Relaxed structures from a DFT study of interstitial H in amorphous In-Ga oxide (In:Ga = 1:5)

They can include metastable forms and reference structures, such as a clean host or a free molecule. Learned potentials proposed many of the starting structures, and made any amorphous part.

A periodic cell (Ga60HIn12O108, charge -1), relaxed in r2SCAN:
181
Lattice="13.1346 0 0 0 13.1346 0 0 0 13.1346" pbc="T T T"
O 9.391 1.802 0.151
O 6.695 9.653 0.241
Ga 0.586 6.573 0.428
O 1.032 12.653 0.475
Ga 2.241 9.468 0.579
O 11.685 10.887 0.645
Ga 10.472 7.501 0.696
O 9.377 9.044 0.745
O 7.687 4.595 0.889
O 8.751 11.572 1.035
Ga 0.09 3.395 1.148
Ga 3.172 2.129 1.19
O 4.556 7.329 1.228
O 1.82 7.752 1.236
O 6.89 0.706 1.373
In 6.407 2.959 1.517
O 0.185 5.198 1.598
O 3.496 0.381 1.823
Ga 10.112 2.188 1.759
In 5.54 9.069 1.884
Ga 5.212 12.816 1.862
O 1.535 2.508 1.955
O 4.377 3.249 1.956
O 10.01 6.293 2.037
Ga 1.995 12.401 1.988
O 11.81 2.718 2.061
O 2.357 10.554 2.138
O 11.693 8.184 2.185
Ga 8.264 12.871 2.214
Ga 8.682 5.105 2.337
Ga 11.776 10.026 2.284
Ga 8.625 10.143 2.271
O 5.394 11.071 2.466
Ga 3.187 7.232 2.569
O 9.643 0.744 2.896
O 9.455 3.545 2.883
O 7.478 8.804 2.855
O 2.727 5.486 2.96
O 10.22 10.417 3.228
O 13.039 10.553 3.397
O 1.351 0.043 3.522
Ga 3.885 4.133 3.546
Ga 10.953 7.113 3.477
O 4.377 8.405 3.502
O 7.874 11.599 3.543
O 6.681 3.052 3.584
O 5.582 0.179 3.707
In 0.781 5.329 3.663
O 7.747 5.879 3.728
Ga 1.518 9.812 3.656
Ga 1.36 1.957 3.753
O 1.789 7.995 3.912
In 11.166 3.775 4.111
O 11.915 5.735 4.129
Ga 6.123 11.577 4.162
O 0.192 3.355 4.307
Ga 7.981 7.688 4.25
O 2.964 2.74 4.372
O 4.961 5.159 4.534
Ga 6.658 4.632 4.586
O 9.771 7.886 4.606
Ga 9.872 0.749 4.775
Ga 10.257 10.622 5.044
In 6.288 1.518 5.127
O 11.248 1.896 5.103
Ga 4.977 8.632 5.216
O 1.835 10.633 5.292
Ga 1.528 12.53 5.299
O 5.098 10.506 5.351
O 8.365 1.579 5.46
O 6.668 7.929 5.502
O 1.183 1.331 5.648
O 1.25 5.867 5.613
O 9.822 4.421 5.743
Ga 2.086 7.492 5.693
O 9.895 12.319 5.691
O 11.615 9.62 5.887
O 3.281 13.084 5.936
Ga 3.093 1.937 6.092
Ga 12.816 2.353 6.106
O 6.42 12.553 6.123
O 3.824 7.626 6.212
O 8.952 9.887 6.18
O 13.075 12.021 6.23
O 7.155 4.024 6.274
O 4.856 2.384 6.364
Ga 8.761 3.095 6.438
Ga 0.222 10.121 6.417
Ga 4.638 11.97 6.497
Ga 10.368 8.441 6.702
O 12.306 3.96 6.902
Ga 13.041 5.706 6.89
O 11.577 6.819 6.862
O 1.154 8.514 6.882
O 9.089 7.118 7.044
In 8.195 11.687 6.995
Ga 10.172 5.629 7.095
O 3.799 5.14 7.549
In 7.236 7.692 7.542
O 2.187 2.825 7.56
In 5.567 3.987 7.697
O 12.518 1.474 7.768
Ga 12.815 12.8 7.846
O 9.486 2.376 7.965
Ga 4.314 6.926 7.952
O 5.425 8.58 8.045
O 6.642 1.903 8.249
O 6.111 6.023 8.168
O 4.394 11.405 8.223
Ga 2.286 4.552 8.341
O 0.888 5.691 8.362
O 0.113 10.139 8.36
O 10.32 9.209 8.564
O 1.371 12.848 8.574
In 11.443 3.027 8.723
O 7.373 10.522 8.734
O 8.547 12.792 8.749
O 3.624 0.758 8.81
Ga 1.925 1.5 8.822
O 10.166 4.851 8.756
Ga 1.487 8.784 8.761
Ga 5.574 10.146 8.934
O 11.471 12.129 8.909
Ga 8.258 1.462 8.974
O 2.893 7.48 9.015
Ga 11.669 10.294 9.242
Ga 5.174 1.563 9.313
Ga 2.875 11.985 9.328
O 7.908 7.436 9.575
O 4.963 3.358 9.747
O 2.529 10.115 9.713
Ga 9.47 8.286 9.957
Ga 8.219 11.507 10.12
O 1.076 2.183 10.248
O 2.349 4.67 10.204
H 4.881 6.526 10.197
Ga 6.447 6.465 10.216
O 0.683 7.873 10.215
O 12.284 4.265 10.265
Ga 10.833 5.362 10.401
O 10.96 1.734 10.455
Ga 2.061 6.533 10.545
O 10.886 7.187 10.488
Ga 11.184 13.057 10.5
O 5.154 10.047 10.709
O 5.464 0.584 10.807
O 8.23 1.762 10.799
O 7.07 4.853 10.998
O 11.633 9.862 11.044
Ga 0.805 3.987 11.09
Ga 3.447 9.34 11.127
O 9.772 12.065 11.084
O 2.646 12.572 11.092
O 8.747 9.471 11.226
Ga 12.385 8.184 11.267
Ga 5.469 3.872 11.46
O 12.661 12.687 11.518
Ga 9.727 2.487 11.619
O 7.204 11.835 11.598
O 9.811 4.356 11.689
O 3.244 7.572 11.662
Ga 4.035 0.271 11.906
In 1.099 0.949 11.952
O 1.016 5.749 11.999
O 6.394 7.295 12.035
In 7.063 0.716 12.241
Ga 5.748 10.831 12.314
Ga 8.252 5.222 12.354
O 4.503 4.963 12.5
Ga 7.827 8.398 12.547
O 0.926 9.792 12.51
O 3.075 1.716 12.555
O 0.343 2.898 12.576
Ga 4.667 6.741 12.619
O 9.007 6.883 12.638
In 9.952 10.701 12.615
O 6.072 2.549 12.655
Ga 0.007 11.342 12.718
O 12.111 7.369 12.902
O 3.822 9.925 12.883
O 5.103 12.428 13.091

A periodic cell (Ga60HIn12O108, charge -1), relaxed in HSE06:
181
Lattice="13.1346 0 0 0 13.1346 0 0 0 13.1346" pbc="T T T"
O 9.415 1.807 0.151
O 6.687 9.645 0.237
Ga 0.588 6.57 0.426
O 1.025 12.672 0.488
Ga 2.234 9.476 0.58
O 11.664 10.892 0.644
Ga 10.471 7.499 0.703
O 9.378 9.039 0.748
O 7.696 4.583 0.897
O 8.758 11.56 1.032
Ga 0.097 3.389 1.148
Ga 3.17 2.117 1.201
O 4.547 7.35 1.22
O 1.818 7.754 1.23
O 6.883 0.696 1.359
In 6.398 2.966 1.515
O 0.203 5.191 1.593
O 3.501 0.372 1.829
Ga 10.124 2.183 1.761
In 5.552 9.064 1.889
Ga 5.212 12.8 1.857
O 1.54 2.508 1.962
O 4.373 3.244 1.958
O 10.004 6.295 2.042
Ga 1.991 12.409 1.996
O 11.818 2.711 2.052
O 2.351 10.565 2.136
O 11.675 8.19 2.19
Ga 8.261 12.864 2.197
Ga 8.688 5.099 2.34
Ga 11.759 10.028 2.28
Ga 8.629 10.14 2.273
O 5.388 11.06 2.466
Ga 3.186 7.243 2.568
O 9.624 0.747 2.892
O 9.48 3.549 2.878
O 7.482 8.8 2.851
O 2.72 5.5 2.972
O 10.214 10.416 3.241
O 13.033 10.557 3.373
O 1.357 0.052 3.53
Ga 3.871 4.137 3.538
Ga 10.946 7.112 3.479
O 4.409 8.382 3.501
O 7.862 11.595 3.522
O 6.689 3.044 3.571
O 5.59 0.169 3.701
In 0.777 5.317 3.657
O 7.743 5.869 3.724
Ga 1.509 9.831 3.651
Ga 1.357 1.962 3.759
O 1.819 8.027 3.91
In 11.167 3.777 4.115
O 11.913 5.728 4.103
Ga 7.978 7.678 4.242
Ga 6.121 11.568 4.155
O 0.186 3.356 4.299
O 2.957 2.748 4.378
O 4.965 5.143 4.517
Ga 6.655 4.619 4.576
O 9.762 7.879 4.605
Ga 9.859 0.758 4.768
In 6.29 1.509 5.106
O 11.241 1.898 5.089
Ga 10.261 10.631 5.053
Ga 4.984 8.626 5.216
O 5.096 10.504 5.345
O 1.815 10.648 5.284
Ga 1.525 12.54 5.306
O 8.356 1.591 5.456
O 6.679 7.934 5.504
O 1.23 5.901 5.588
O 1.179 1.341 5.651
O 9.824 4.419 5.747
Ga 2.091 7.508 5.687
O 9.875 12.329 5.677
O 11.616 9.628 5.894
O 3.28 13.086 5.942
Ga 3.102 1.937 6.09
Ga 12.801 2.341 6.103
O 6.422 12.54 6.119
O 3.827 7.631 6.217
O 8.968 9.906 6.199
O 4.872 2.377 6.344
O 7.151 4.037 6.271
O 13.083 12.027 6.252
Ga 8.751 3.105 6.435
Ga 0.223 10.128 6.428
Ga 4.638 11.966 6.494
Ga 10.365 8.453 6.712
O 11.579 6.816 6.847
O 12.309 3.952 6.892
Ga 13.04 5.701 6.872
O 1.173 8.534 6.881
O 9.096 7.123 7.05
In 8.193 11.695 6.995
Ga 10.177 5.636 7.087
In 7.231 7.642 7.535
O 2.217 2.812 7.574
O 3.804 5.133 7.551
In 5.563 3.979 7.692
O 12.492 1.472 7.763
Ga 12.823 12.809 7.862
O 9.471 2.4 7.966
Ga 4.313 6.922 7.956
O 5.448 8.567 8.055
O 6.104 6.006 8.171
O 4.39 11.39 8.215
O 6.635 1.917 8.271
Ga 2.29 4.55 8.337
O 0.89 5.676 8.335
O 0.111 10.125 8.365
O 10.331 9.197 8.573
O 1.384 12.857 8.574
In 11.435 3.027 8.711
O 10.184 4.853 8.742
O 7.365 10.567 8.744
O 8.554 12.815 8.733
O 3.644 0.749 8.821
Ga 1.957 1.497 8.841
Ga 1.488 8.776 8.764
Ga 5.58 10.14 8.931
O 11.497 12.124 8.93
Ga 8.257 1.479 8.975
O 2.888 7.47 9.01
Ga 5.175 1.572 9.335
Ga 11.674 10.288 9.251
Ga 2.875 11.974 9.327
O 7.91 7.435 9.566
O 2.534 10.107 9.712
O 4.967 3.365 9.753
Ga 9.47 8.282 9.961
Ga 8.211 11.556 10.111
O 2.332 4.675 10.196
H 4.887 6.54 10.191
Ga 6.456 6.476 10.229
O 0.682 7.868 10.219
O 1.098 2.175 10.258
O 12.279 4.246 10.261
O 10.945 1.726 10.442
Ga 10.831 5.347 10.394
Ga 2.063 6.534 10.548
O 10.876 7.168 10.496
Ga 11.185 13.054 10.51
O 5.153 10.057 10.706
O 5.453 0.603 10.832
O 8.232 1.747 10.805
O 7.071 4.866 11.012
O 11.624 9.837 11.04
Ga 0.801 3.985 11.088
Ga 3.452 9.341 11.126
O 9.778 12.04 11.072
O 2.642 12.574 11.083
O 8.751 9.445 11.243
Ga 12.373 8.164 11.262
Ga 5.473 3.886 11.462
O 12.652 12.703 11.543
Ga 9.729 2.479 11.619
O 3.252 7.572 11.648
O 7.204 11.856 11.597
O 9.803 4.347 11.675
Ga 4.024 0.255 11.915
In 1.097 0.952 11.958
O 1.013 5.749 11.995
O 6.393 7.302 12.037
In 7.047 0.731 12.242
Ga 5.76 10.829 12.307
Ga 8.259 5.213 12.364
O 4.508 4.976 12.496
O 0.912 9.819 12.534
O 3.071 1.694 12.573
O 0.354 2.898 12.576
Ga 4.667 6.751 12.619
Ga 7.83 8.391 12.556
In 9.942 10.688 12.61
O 6.085 2.567 12.66
O 9 6.872 12.66
Ga 13.131 11.361 12.746
O 12.11 7.367 12.908
O 3.805 9.924 12.872
O 5.093 12.41 13.089

A periodic cell (Ga60HIn12O108, charge +1), relaxed in r2SCAN:
181
Lattice="13.1346 0 0 0 13.1346 0 0 0 13.1346" pbc="T T T"
O 9.377 1.808 0.172
O 6.628 9.588 0.152
O 1.037 12.572 0.445
Ga 0.529 6.588 0.588
Ga 2.151 9.457 0.577
Ga 10.456 7.507 0.655
O 9.355 9.038 0.706
O 11.63 10.917 0.699
O 7.683 4.58 0.92
Ga 0.063 3.361 1.139
O 8.661 11.549 1.054
Ga 3.159 2.113 1.194
O 4.566 7.321 1.152
O 1.822 7.742 1.257
O 6.872 0.71 1.363
In 6.406 2.938 1.556
O 0.116 5.16 1.646
O 3.47 0.364 1.816
Ga 10.1 2.162 1.793
In 5.517 9.067 1.847
Ga 5.189 12.808 1.839
O 1.517 2.496 1.945
O 4.366 3.257 1.928
O 10.002 6.275 1.978
Ga 1.971 12.395 1.989
O 11.808 2.662 2.059
O 11.678 8.187 2.12
O 2.262 10.537 2.129
Ga 11.73 10.033 2.337
Ga 8.598 10.11 2.279
Ga 8.219 12.855 2.25
Ga 8.684 5.093 2.365
O 5.357 11.057 2.429
Ga 3.21 7.207 2.562
O 7.428 8.783 2.819
O 9.595 0.732 2.925
O 9.461 3.537 2.911
O 2.685 5.472 2.909
O 10.164 10.434 3.255
Ga 10.914 7.129 3.429
O 1.302 0.045 3.505
Ga 3.864 4.142 3.518
O 4.395 8.373 3.468
O 12.972 10.428 3.528
O 6.666 3.059 3.629
O 7.832 11.575 3.568
O 5.571 0.167 3.674
Ga 1.325 1.965 3.747
In 0.757 5.336 3.699
Ga 1.504 9.783 3.677
O 7.76 5.86 3.757
O 1.811 7.97 3.92
In 11.148 3.791 4.144
Ga 6.074 11.556 4.127
O 11.876 5.777 4.15
Ga 7.951 7.673 4.233
O 2.942 2.752 4.347
O 0.157 3.365 4.322
O 4.944 5.218 4.448
O 9.732 8.006 4.478
Ga 6.621 4.654 4.622
Ga 9.859 0.72 4.802
In 6.252 1.504 5.115
O 11.214 1.898 5.132
Ga 10.063 10.473 5.093
Ga 5.007 8.624 5.178
O 5.09 10.506 5.337
O 1.832 10.65 5.293
Ga 1.503 12.546 5.282
O 8.338 1.55 5.519
O 6.685 7.933 5.531
O 1.168 1.346 5.641
O 1.272 5.853 5.638
Ga 2.097 7.49 5.707
O 9.845 12.259 5.679
O 9.823 4.417 5.801
O 3.256 13.105 5.902
O 11.527 9.624 5.956
Ga 3.104 1.952 6.057
Ga 12.795 2.342 6.114
O 6.327 12.626 6.143
O 3.837 7.679 6.203
O 13.04 12.038 6.202
O 7.146 4.126 6.34
O 8.661 9.97 6.267
O 4.857 2.418 6.357
Ga 0.193 10.153 6.366
Ga 8.718 3.102 6.451
Ga 4.58 11.969 6.47
O 1.1 8.517 6.848
Ga 10.669 8.317 6.911
O 12.345 3.95 6.953
Ga 13.116 5.648 6.952
O 11.642 6.725 7.014
O 9.166 7.218 6.952
In 8.129 11.888 6.965
Ga 10.105 5.637 7.149
O 3.85 5.168 7.444
In 7.57 8.437 7.455
O 2.215 2.827 7.553
O 12.51 1.485 7.787
In 5.577 3.992 7.771
Ga 12.798 12.813 7.822
Ga 4.404 6.98 7.894
O 9.467 2.412 7.989
O 5.557 8.586 8.039
O 4.329 11.368 8.182
O 6.633 1.964 8.287
Ga 2.394 4.533 8.304
O 0.107 10.157 8.331
O 1.031 5.731 8.383
O 1.363 12.835 8.536
O 5.888 6.005 8.638
O 10.387 9.233 8.592
In 11.416 3.048 8.731
Ga 1.486 8.826 8.709
O 7.353 10.524 8.717
O 3.63 0.732 8.8
Ga 1.93 1.472 8.773
O 10.154 4.887 8.825
O 8.49 12.841 8.781
O 2.956 7.553 8.906
Ga 5.527 10.167 8.925
O 11.46 12.163 8.905
Ga 8.246 1.52 9.018
Ga 5.159 1.555 9.324
Ga 11.709 10.356 9.272
Ga 2.856 11.982 9.315
O 8.111 7.515 9.409
O 2.473 10.13 9.721
O 4.902 3.34 9.776
Ga 9.619 8.312 10.039
Ga 6.79 6.477 10.127
Ga 8.232 11.509 10.111
O 1.095 2.123 10.226
O 12.347 4.327 10.249
O 2.342 4.676 10.21
O 0.72 7.86 10.204
Ga 2.101 6.559 10.305
Ga 10.894 5.423 10.438
O 10.991 1.769 10.475
Ga 11.184 13.088 10.498
O 11.005 7.236 10.566
O 5.097 10.149 10.697
O 5.48 0.59 10.82
O 8.249 1.822 10.833
Ga 0.825 3.845 10.997
O 7.101 4.871 11.057
Ga 3.427 9.361 11.107
O 11.639 9.911 11.065
O 9.782 12.079 11.076
O 2.641 12.571 11.079
O 8.751 9.51 11.199
Ga 12.582 8.36 11.417
Ga 5.463 3.887 11.458
O 3.286 7.548 11.489
O 12.649 12.682 11.516
O 7.244 11.865 11.605
Ga 9.767 2.498 11.658
O 9.892 4.37 11.736
O 6.281 7.415 11.685
Ga 4.034 0.265 11.895
In 1.114 0.896 11.956
O 1.316 5.684 12.242
In 7.078 0.764 12.251
O 4.396 5.044 12.333
Ga 5.791 10.877 12.27
Ga 8.316 5.149 12.407
Ga 7.788 8.407 12.449
H 2.222 5.391 12.477
Ga 4.669 6.806 12.527
O 0.743 9.677 12.534
O 3.068 1.704 12.553
O 0.369 2.89 12.556
O 8.925 6.89 12.585
O 6.06 2.595 12.671
In 9.891 10.756 12.652
Ga 13.054 11.327 12.725
O 12.15 7.267 12.875
O 3.694 9.898 12.865
O 5.081 12.404 13.08

A periodic cell (Ga60HIn12O108, charge +1), relaxed in HSE06:
181
Lattice="13.1346 0 0 0 13.1346 0 0 0 13.1346" pbc="T T T"
O 6.621 9.581 0.144
O 9.392 1.812 0.17
O 1.03 12.584 0.453
Ga 0.532 6.585 0.586
Ga 2.133 9.46 0.582
Ga 10.453 7.509 0.663
O 9.359 9.04 0.711
O 11.611 10.922 0.706
O 7.692 4.569 0.922
Ga 0.07 3.35 1.132
O 4.557 7.339 1.145
O 8.667 11.54 1.055
Ga 3.158 2.1 1.202
O 1.813 7.745 1.262
O 6.862 0.703 1.35
In 6.397 2.945 1.553
O 0.136 5.148 1.635
O 3.473 0.354 1.819
Ga 10.114 2.153 1.79
In 5.526 9.063 1.847
Ga 5.186 12.793 1.833
O 1.523 2.494 1.948
O 4.362 3.247 1.931
O 11.821 2.635 2.033
O 9.998 6.273 1.976
Ga 1.964 12.401 1.993
O 11.658 8.191 2.13
O 2.242 10.546 2.128
Ga 8.213 12.851 2.235
Ga 11.708 10.033 2.343
Ga 8.598 10.107 2.283
Ga 8.689 5.085 2.363
O 5.35 11.046 2.426
Ga 3.208 7.219 2.565
O 7.429 8.778 2.809
O 9.576 0.735 2.921
O 9.493 3.542 2.898
O 2.679 5.486 2.921
O 10.15 10.42 3.277
Ga 10.905 7.12 3.428
O 1.306 0.052 3.511
Ga 3.849 4.143 3.509
O 4.425 8.352 3.466
O 12.958 10.429 3.518
O 7.816 11.572 3.546
O 6.677 3.049 3.614
O 5.576 0.158 3.668
Ga 1.319 1.966 3.749
In 0.751 5.314 3.688
O 7.748 5.848 3.745
Ga 1.489 9.8 3.677
O 1.841 8.004 3.922
O 11.875 5.762 4.122
Ga 6.067 11.547 4.117
In 11.143 3.791 4.157
Ga 7.942 7.661 4.218
O 0.144 3.36 4.307
O 2.93 2.759 4.35
O 4.945 5.195 4.437
O 9.717 7.978 4.475
Ga 6.617 4.638 4.612
Ga 9.84 0.727 4.795
In 6.252 1.495 5.098
O 11.203 1.895 5.118
Ga 10.059 10.481 5.114
Ga 5.01 8.624 5.178
O 5.084 10.509 5.33
O 1.811 10.665 5.29
Ga 1.498 12.556 5.289
O 8.328 1.566 5.512
O 6.695 7.951 5.526
O 1.161 1.355 5.642
O 1.251 5.881 5.608
Ga 2.099 7.503 5.701
O 9.815 12.268 5.673
O 9.815 4.419 5.804
O 3.252 13.11 5.91
O 11.523 9.63 5.969
Ga 3.112 1.956 6.053
Ga 12.777 2.325 6.109
O 6.327 12.622 6.141
O 3.842 7.68 6.206
O 13.046 12.044 6.225
O 4.871 2.412 6.337
O 7.135 4.132 6.337
O 8.662 9.983 6.293
Ga 0.195 10.161 6.38
Ga 8.703 3.111 6.452
Ga 4.58 11.971 6.468
O 1.117 8.533 6.847
O 12.337 3.938 6.933
Ga 13.111 5.633 6.925
Ga 10.686 8.318 6.934
O 11.644 6.719 6.988
O 9.181 7.232 6.973
In 8.117 11.892 6.97
Ga 10.107 5.644 7.14
In 7.576 8.436 7.447
O 3.859 5.162 7.453
O 2.244 2.817 7.564
O 12.482 1.484 7.78
In 5.575 3.991 7.769
Ga 12.808 12.824 7.838
Ga 4.407 6.978 7.896
O 9.45 2.434 7.991
O 5.573 8.589 8.044
O 4.333 11.364 8.178
O 6.627 1.976 8.305
Ga 2.392 4.538 8.297
O 0.113 10.143 8.339
O 1.018 5.708 8.352
O 1.379 12.846 8.531
O 5.886 6.005 8.641
O 10.409 9.224 8.608
In 11.404 3.047 8.718
Ga 1.491 8.813 8.713
O 7.349 10.551 8.732
O 3.653 0.725 8.815
Ga 1.967 1.469 8.786
O 10.173 4.892 8.811
O 8.493 12.856 8.769
O 2.946 7.528 8.899
Ga 5.532 10.169 8.929
O 11.489 12.161 8.928
Ga 8.243 1.531 9.019
Ga 5.165 1.565 9.347
Ga 11.721 10.354 9.284
Ga 2.858 11.973 9.311
O 8.112 7.528 9.407
O 2.489 10.118 9.712
O 4.913 3.35 9.781
Ga 9.625 8.309 10.046
Ga 6.797 6.485 10.121
Ga 8.231 11.542 10.105
O 1.115 2.11 10.229
O 12.337 4.301 10.245
O 2.322 4.684 10.201
O 0.729 7.856 10.218
Ga 2.114 6.563 10.327
Ga 10.896 5.413 10.431
O 10.974 1.762 10.464
Ga 11.185 13.086 10.51
O 10.998 7.221 10.579
O 5.099 10.162 10.7
O 5.473 0.607 10.846
O 8.251 1.812 10.836
Ga 0.822 3.831 10.98
O 7.105 4.886 11.061
Ga 3.433 9.371 11.113
O 11.641 9.898 11.066
O 9.791 12.055 11.068
O 2.638 12.569 11.069
O 8.759 9.494 11.215
Ga 12.589 8.361 11.428
Ga 5.473 3.903 11.459
O 3.314 7.554 11.472
O 12.641 12.694 11.541
O 7.251 11.892 11.604
Ga 9.767 2.497 11.656
O 9.882 4.367 11.722
O 6.29 7.41 11.685
Ga 4.027 0.244 11.902
In 1.117 0.893 11.957
O 1.33 5.7 12.242
In 7.07 0.785 12.251
O 4.405 5.053 12.332
Ga 5.818 10.883 12.262
Ga 8.319 5.15 12.411
Ga 7.79 8.401 12.45
O 0.392 2.891 12.549
H 2.224 5.394 12.481
Ga 4.677 6.811 12.527
O 3.066 1.676 12.569
O 8.921 6.887 12.604
O 0.722 9.69 12.552
O 6.076 2.615 12.674
In 9.883 10.748 12.653
Ga 13.04 11.34 12.749
O 12.153 7.278 12.889
O 3.663 9.899 12.862
O 5.073 12.383 13.078

A periodic cell (Ga60HIn12O108, charge +1), relaxed in r2SCAN:
181
Lattice="13.1346 0 0 0 13.1346 0 0 0 13.1346" pbc="T T T"
O 9.398 1.79 0.21
O 6.774 9.7 0.281
Ga 0.612 6.57 0.394
O 1.075 12.699 0.458
Ga 10.514 7.511 0.728
O 9.431 9.061 0.708
Ga 2.324 9.475 0.702
O 11.903 10.758 0.662
O 7.732 4.572 0.978
O 8.871 11.581 1.03
Ga 0.091 3.397 1.108
Ga 3.196 2.152 1.188
O 4.591 7.249 1.205
O 1.842 7.75 1.222
O 6.909 0.688 1.37
In 6.462 2.917 1.582
O 0.17 5.21 1.558
Ga 10.152 2.179 1.81
In 5.537 9.046 1.833
O 3.508 0.415 1.851
O 1.552 2.54 1.931
O 4.421 3.291 1.917
Ga 5.202 12.789 1.852
O 11.853 2.687 2.045
Ga 1.994 12.475 1.996
O 9.979 6.318 2.059
O 11.696 8.174 2.204
Ga 8.623 10.132 2.243
O 2.253 10.612 2.182
Ga 8.302 12.857 2.197
Ga 8.704 5.09 2.441
Ga 11.807 10.014 2.381
O 5.343 11.036 2.454
Ga 3.208 7.197 2.563
O 7.488 8.771 2.829
O 9.629 0.748 2.939
O 9.504 3.537 2.947
O 2.712 5.466 2.924
O 10.198 10.402 3.25
O 1.295 0.072 3.518
Ga 3.89 4.141 3.521
Ga 10.925 7.131 3.502
O 4.404 8.371 3.461
O 7.855 11.564 3.492
In 0.753 5.329 3.616
O 5.594 0.142 3.671
Ga 1.335 1.988 3.724
O 6.703 3.068 3.659
Ga 1.542 9.825 3.725
O 12.975 10.398 3.655
O 7.768 5.865 3.822
O 1.827 8.004 3.89
Ga 6.109 11.529 4.119
In 11.158 3.784 4.221
O 11.89 5.754 4.164
O 2.968 2.737 4.325
O 0.175 3.366 4.303
Ga 7.961 7.689 4.27
O 4.946 5.176 4.529
O 9.756 7.971 4.614
Ga 6.637 4.652 4.673
Ga 9.859 0.728 4.809
In 6.294 1.459 5.08
O 11.243 1.862 5.125
Ga 10.057 10.515 5.082
Ga 4.977 8.617 5.175
O 5.116 10.49 5.343
O 1.873 10.68 5.336
Ga 1.518 12.562 5.298
O 8.348 1.567 5.526
O 6.66 7.936 5.548
O 1.244 5.86 5.561
O 1.203 1.358 5.653
Ga 2.031 7.507 5.679
O 9.811 12.272 5.688
O 9.76 4.405 5.817
O 3.283 13.099 5.902
Ga 3.104 1.931 6.031
O 11.48 9.66 5.978
Ga 12.806 2.299 6.114
O 6.358 12.595 6.117
O 3.766 7.729 6.21
O 8.64 9.977 6.247
O 13.041 12.066 6.199
O 4.877 2.359 6.296
Ga 0.156 10.174 6.332
O 7.142 4.161 6.434
Ga 8.703 3.08 6.521
Ga 4.601 11.95 6.467
Ga 13.048 5.612 6.837
Ga 10.584 8.289 6.802
O 1.028 8.529 6.812
O 12.275 3.911 6.87
O 11.567 6.699 6.948
O 9.083 7.204 7.037
In 8.122 11.872 7.008
Ga 10.04 5.625 7.17
O 2.324 2.868 7.541
O 3.962 5.228 7.488
In 7.524 8.508 7.451
In 5.501 3.82 7.682
O 12.541 1.462 7.792
Ga 4.256 7.089 7.939
Ga 12.828 12.78 7.858
O 9.482 2.315 8.004
O 5.509 8.529 8.079
O 6.666 1.815 8.247
O 4.359 11.376 8.188
Ga 2.385 4.618 8.257
O 0.948 5.685 8.265
O 0.08 10.203 8.298
O 1.397 12.89 8.535
O 10.354 9.19 8.574
In 11.435 2.994 8.718
Ga 1.428 8.847 8.695
O 3.657 0.754 8.82
Ga 1.969 1.535 8.783
O 10.087 4.806 8.808
O 7.297 10.435 8.752
O 8.502 12.73 8.85
O 2.804 7.537 8.931
O 11.459 12.145 8.918
Ga 8.271 1.42 9.047
Ga 5.448 10.117 9.008
Ga 5.214 1.506 9.347
Ga 11.681 10.322 9.252
Ga 2.869 12.004 9.306
O 5.359 6.158 9.351
O 7.976 7.473 9.399
O 5.084 3.336 9.748
O 2.454 10.164 9.662
H 4.743 5.586 9.848
Ga 9.514 8.267 9.964
O 2.413 4.751 10.125
O 0.64 7.898 10.149
O 1.154 2.223 10.223
O 12.338 4.275 10.182
Ga 8.238 11.383 10.191
Ga 10.854 5.295 10.413
Ga 6.786 6.578 10.417
O 10.995 1.721 10.491
Ga 2.049 6.603 10.489
O 10.871 7.124 10.492
Ga 11.209 13.044 10.526
O 4.948 10.192 10.756
O 5.489 0.598 10.866
O 8.252 1.777 10.852
Ga 0.867 4.014 11.023
O 7.246 4.908 11.104
O 11.684 9.837 11.051
O 9.802 12.046 11.127
O 2.656 12.559 11.091
Ga 12.345 8.107 11.209
O 8.788 9.492 11.187
Ga 3.178 9.546 11.269
Ga 5.636 3.873 11.465
O 12.714 12.66 11.503
O 3.229 7.683 11.563
O 7.186 11.803 11.61
Ga 9.779 2.442 11.683
O 9.943 4.314 11.791
Ga 4.034 0.264 11.92
In 1.118 0.989 11.929
O 1.03 5.784 11.938
O 6.343 7.529 11.923
O 4.558 5.172 12.047
In 7.09 0.692 12.272
Ga 5.728 10.81 12.343
O 1.323 9.931 12.368
O 0.376 2.942 12.526
Ga 8.418 5.152 12.498
Ga 4.618 6.887 12.549
O 3.101 1.729 12.554
O 8.999 6.899 12.645
Ga 7.898 8.474 12.587
In 10.119 10.711 12.65
O 6.14 2.59 12.69
Ga 0.162 11.336 12.683
O 12.142 7.406 12.9
O 3.963 9.823 13.064
O 5.089 12.419 13.107
